Relaxed point defects in Cs3Zn3BiP2 (Cmcm)

Each is one defect in a periodic cell, named by the atoms that it adds and removes. Nearby atoms may have rearranged, and its site needn't be the most stable one. Unless it was free, the lattice is the bulk crystal's, which may come from another functional.

Zn in place of one Cs atom (Bi6Cs17P12Zn19, charge +1), relaxed in r2SCAN:
54
Lattice="0 0 11.9814 -12.8467 0 0 -6.4234 -11.1309 0" pbc="T T T"
Cs -17.121 -7.503 0.063
Cs -12.844 -7.489 0.138
Cs -8.568 -7.509 0.055
Cs -6.426 -3.727 0.073
Cs -10.685 -3.589 0.098
Cs -2.167 -3.593 0.098
Cs -8.836 -0.001 0.085
Cs -4.016 -0.014 0.066
Bi -6.425 -1.209 2.95
Zn -16.925 -10.04 3.02
Zn -8.789 -10.032 3.021
Zn -12.862 -9.62 2.998
P -15 -8.651 3.028
P -10.713 -8.67 2.99
Bi -6.427 -8.678 2.999
Zn -15.221 -6.308 2.987
Zn -10.488 -6.312 2.959
Zn -6.434 -5.944 3.029
P -4.298 -4.96 3.001
Bi -12.849 -4.918 3.022
P -8.561 -4.946 2.99
Zn -8.789 -2.605 3.023
Zn -4.07 -2.605 3.013
Zn -12.856 -2.143 2.992
P -10.698 -1.258 3.124
P -2.16 -1.235 3.122
Cs -12.839 -7.471 5.928
Cs -8.673 -7.405 5.946
Cs -10.597 -3.75 5.942
Cs -6.421 -3.686 5.929
Cs -2.239 -3.745 5.941
Cs -12.839 -0.037 5.87
Cs -15.035 -11.121 5.957
Cs -10.658 -11.121 5.956
Cs -17.019 -7.401 5.951
P -8.505 -9.911 8.913
Zn -6.421 -8.687 8.885
P -17.188 -9.927 8.962
Zn -10.513 -8.556 9.037
P -15.009 -6.203 9.043
P -10.675 -6.225 9.045
Bi -6.416 -6.062 8.958
Zn -8.826 -4.786 9.023
Zn -4.002 -4.788 9.017
Bi -12.829 -2.587 8.965
P -8.55 -2.468 9.016
P -4.284 -2.488 8.988
Zn -6.412 -1.536 9.016
Zn -2.388 -1.156 8.954
Zn -10.428 -1.14 8.96
Bi -12.848 -9.949 9.059
Zn -15.161 -8.541 9.061
Zn -12.839 -5.491 9.091
Zn -6.437 -11.11 9.62
